Relaxed structures: P42/mnm GeO2(100) on C2/m Zn2V2O7(110)

4 cells of GeO2(100) on 2 of Zn2V2O7(110), with [01-1] along [1-10]; the film is strained by +3.8% and −0.5% in the plane and −1.5% along its normal. The learned potential PET-MAD placed the film on the substrate, for up to three pairs of terminations. DFT then relaxed up to 6 Å on each side of the interface, with the rest of the substrate held and the rest of the film rigid, and the same atoms of each slab alone.

The interface (32 Ge, 120 O, 16 V and 16 Zn atoms), relaxed in r2SCAN+rVV10:
184
Lattice="-0.7805 5.263 0 -9.9352 0 0 0 0 50.4" pbc="T T F"
O -5.364 2.389 6.556
O -0.397 2.389 6.556
O -7.232 0.078 6.688
O -2.264 0.078 6.688
Zn -8.936 3.667 7.196
Zn -3.969 3.667 7.196
V -6.466 1.421 7.41
V -1.498 1.421 7.41
O -7.625 2.457 8.164
O -2.657 2.457 8.164
O -5.518 0.749 8.726
O -0.551 0.749 8.726
O -9.555 3.949 9.05
O -4.587 3.949 9.05
V -10.484 5.051 9.936
V -5.516 5.051 9.936
Zn -8.112 2.77 10.192
Zn -3.144 2.77 10.192
O -8.781 0.965 10.738
O -3.814 0.965 10.738
O -6.872 4.314 10.769
O -1.905 4.314 10.769
O -9.359 3.763 11.597
O -4.392 3.763 11.597
O -6.622 1.865 11.736
O -1.654 1.865 11.736
Zn -7.309 0.043 12.143
Zn -2.341 0.043 12.143
V -5.703 3.072 12.503
V -0.735 3.072 12.503
O -6.622 4.16 13.432
O -1.654 4.16 13.432
O -9.793 2.174 13.718
O -4.825 2.174 13.718
O -7.997 0.188 14.004
O -3.029 0.188 14.004
V -8.915 1.276 14.933
V -3.948 1.276 14.933
Zn -7.309 4.305 15.293
Zn -2.341 4.305 15.293
O -7.997 2.483 15.701
O -3.029 2.483 15.701
O -5.273 0.594 15.857
O -0.305 0.594 15.857
O -7.784 0.036 16.611
O -2.817 0.036 16.611
O -5.841 3.41 16.767
O -0.874 3.41 16.767
Zn -6.529 1.587 17.174
Zn -1.561 1.587 17.174
V -9.89 4.617 17.534
V -4.923 4.617 17.534
O -5.061 0.442 18.463
O -0.093 0.442 18.463
O -9.012 3.719 18.749
O -4.045 3.719 18.749
O -7.216 1.733 19.036
O -2.249 1.733 19.036
V -8.135 2.821 19.965
V -3.167 2.821 19.965
Zn -5.748 0.587 20.325
Zn -0.78 0.587 20.325
O -4.574 2.174 20.729
O -7.156 3.963 20.771
O -2.225 4.011 20.752
O -9.434 2.143 20.872
O -2.005 1.548 21.639
O -5.001 5.069 21.8
O -6.993 1.394 21.861
O -9.981 4.948 21.903
Zn -5.686 3.191 22.07
Zn -0.792 3.123 22.208
V -3.307 0.965 22.648
V -8.336 0.826 22.785
O -4.028 2.418 23.181
O -9.347 1.995 23.543
O -2.391 0.18 23.911
O -6.53 3.172 23.938
O -1.421 3.517 24.101
O -8.554 5.181 24.219
O -5.055 0.456 24.305
V -6.957 4.608 24.747
Zn -5.01 2.308 24.941
V -2.409 4.419 25.147
Zn -10.141 2.36 25.326
O -3.648 3.473 25.733
O -1.22 0.844 26.077
O -6.72 4.363 26.412
O -1.246 3.84 26.626
O -6.082 1.827 26.692
O -8.858 2.941 26.788
O -3.628 0.59 26.857
Ge -7.191 3.049 27.579
Ge -1.981 0.611 27.7
Ge -4.629 1.688 27.794
Ge -9.886 4.201 27.759
O -0.13 0.512 28.448
O -2.807 2.038 28.544
O -5.46 3.203 28.548
O -8.208 4.519 28.511
O -7.767 1.857 28.994
O -3.199 4.567 28.985
O -5.15 0.534 29.077
O -0.512 3.132 29.09
Ge -9.49 1.696 29.848
Ge -6.849 0.418 29.869
Ge -2.236 3.097 29.903
Ge -4.921 4.375 29.868
O -8.539 0.311 30.716
O -1.278 1.609 30.714
O -3.94 2.982 30.727
O -6.641 4.263 30.719
O -3.565 0.328 31.181
O -6.246 1.628 31.193
O -8.919 2.936 31.186
O -1.659 4.272 31.191
Ge -1.856 0.423 32.034
Ge -4.535 1.739 32.034
Ge -7.214 3.055 32.034
Ge -9.893 4.371 32.034
O -0.151 0.529 32.885
O -2.83 1.845 32.885
O -5.508 3.161 32.885
O -8.188 4.477 32.885
O -5.118 0.53 33.349
O -7.797 1.845 33.349
O -0.541 3.161 33.349
O -3.22 4.477 33.349
Ge -6.823 0.423 34.2
Ge -9.502 1.739 34.2
Ge -2.246 3.055 34.2
Ge -4.925 4.37 34.2
O -8.53 0.317 35.051
O -1.273 1.633 35.051
O -3.952 2.949 35.051
O -6.631 4.265 35.051
O -3.562 0.317 35.515
O -6.241 1.633 35.515
O -8.92 2.949 35.515
O -1.664 4.264 35.515
Ge -1.856 0.423 36.365
Ge -4.535 1.739 36.365
Ge -7.214 3.055 36.365
Ge -9.893 4.371 36.365
O -0.151 0.529 37.217
O -2.83 1.845 37.217
O -5.508 3.161 37.217
O -8.188 4.477 37.217
O -5.118 0.53 37.68
O -7.797 1.845 37.68
O -0.541 3.161 37.68
O -3.22 4.477 37.68
Ge -6.823 0.423 38.531
Ge -9.502 1.739 38.531
Ge -2.246 3.055 38.531
Ge -4.925 4.37 38.531
O -8.529 0.32 39.378
O -1.273 1.635 39.378
O -3.952 2.951 39.378
O -6.631 4.267 39.378
O -3.564 0.319 39.853
O -6.242 1.635 39.853
O -8.921 2.95 39.853
O -1.665 4.266 39.853
Ge -1.854 0.425 40.693
Ge -4.532 1.741 40.693
Ge -7.211 3.057 40.693
Ge -9.89 4.372 40.693
O -0.119 0.575 41.513
O -2.797 1.891 41.513
O -5.476 3.206 41.513
O -8.155 4.522 41.513
O -5.053 0.658 42.091
O -7.732 1.973 42.091
O -10.411 3.289 42.091
O -3.155 4.605 42.091
Ge -6.832 0.33 42.876
Ge -9.511 1.645 42.876
Ge -2.255 2.961 42.876
Ge -4.934 4.277 42.876
O -8.389 0.532 43.831
O -1.133 1.848 43.831
O -3.812 3.163 43.831
O -6.491 4.479 43.831

The strained slab of P42/mnm GeO2(100) alone (32 Ge and 64 O atoms), relaxed in r2SCAN+rVV10:
96
Lattice="-0.7805 5.263 0 -9.9352 0 0 0 0 30.24" pbc="T T F"
O -3.432 0.528 6.571
O -6.111 1.845 6.571
O -8.79 3.161 6.571
O -1.533 4.476 6.571
Ge -1.875 0.327 7.526
Ge -4.554 1.643 7.526
Ge -7.233 2.959 7.526
Ge -9.911 4.275 7.526
O -0.101 0.657 8.312
O -2.779 1.973 8.31
O -5.457 3.289 8.31
O -8.136 4.605 8.31
O -5.1 0.573 8.89
O -7.78 1.89 8.89
O -0.523 3.205 8.89
O -3.202 4.521 8.891
Ge -6.836 0.425 9.709
Ge -9.515 1.74 9.71
Ge -2.259 3.055 9.71
Ge -4.938 4.372 9.71
O -8.546 0.319 10.55
O -3.969 2.951 10.55
O -6.648 4.267 10.55
O -1.289 1.636 10.551
O -3.577 0.32 11.024
O -6.255 1.637 11.024
O -8.935 2.951 11.025
O -1.679 4.267 11.024
Ge -1.871 0.424 11.872
Ge -4.55 1.74 11.872
Ge -7.229 3.056 11.872
Ge -9.908 4.372 11.872
O -0.166 0.53 12.723
O -2.844 1.846 12.723
O -5.523 3.162 12.723
O -8.202 4.478 12.723
O -5.133 0.531 13.187
O -7.812 1.846 13.187
O -0.556 3.162 13.187
O -3.235 4.478 13.187
Ge -6.838 0.424 14.037
Ge -9.517 1.74 14.037
Ge -2.261 3.056 14.037
Ge -4.94 4.371 14.037
O -8.544 0.318 14.889
O -1.288 1.634 14.889
O -3.967 2.95 14.889
O -6.646 4.266 14.889
O -3.577 0.318 15.353
O -6.256 1.634 15.353
O -8.935 2.95 15.353
O -1.679 4.265 15.353
Ge -1.871 0.424 16.203
Ge -4.55 1.74 16.203
Ge -7.229 3.056 16.203
Ge -9.908 4.372 16.203
O -0.166 0.53 17.055
O -2.844 1.846 17.055
O -5.523 3.162 17.055
O -8.202 4.478 17.055
O -5.133 0.531 17.518
O -7.812 1.846 17.518
O -0.556 3.162 17.518
O -3.235 4.478 17.518
Ge -6.838 0.424 18.369
Ge -9.517 1.74 18.369
Ge -2.261 3.056 18.369
Ge -4.94 4.371 18.369
O -8.544 0.321 19.216
O -1.288 1.636 19.216
O -3.967 2.952 19.216
O -6.646 4.268 19.216
O -3.578 0.32 19.691
O -6.257 1.636 19.691
O -8.936 2.951 19.691
O -1.68 4.267 19.691
Ge -1.868 0.426 20.531
Ge -4.547 1.742 20.531
Ge -7.226 3.058 20.531
Ge -9.905 4.373 20.531
O -0.134 0.576 21.35
O -2.812 1.891 21.35
O -5.491 3.207 21.35
O -8.17 4.523 21.35
O -5.068 0.659 21.929
O -7.747 1.974 21.929
O -0.491 3.29 21.929
O -3.169 4.606 21.929
Ge -6.847 0.331 22.714
Ge -9.526 1.646 22.714
Ge -2.269 2.962 22.714
Ge -4.948 4.278 22.714
O -8.404 0.533 23.669
O -1.148 1.849 23.669
O -3.827 3.164 23.669
O -6.506 4.48 23.669
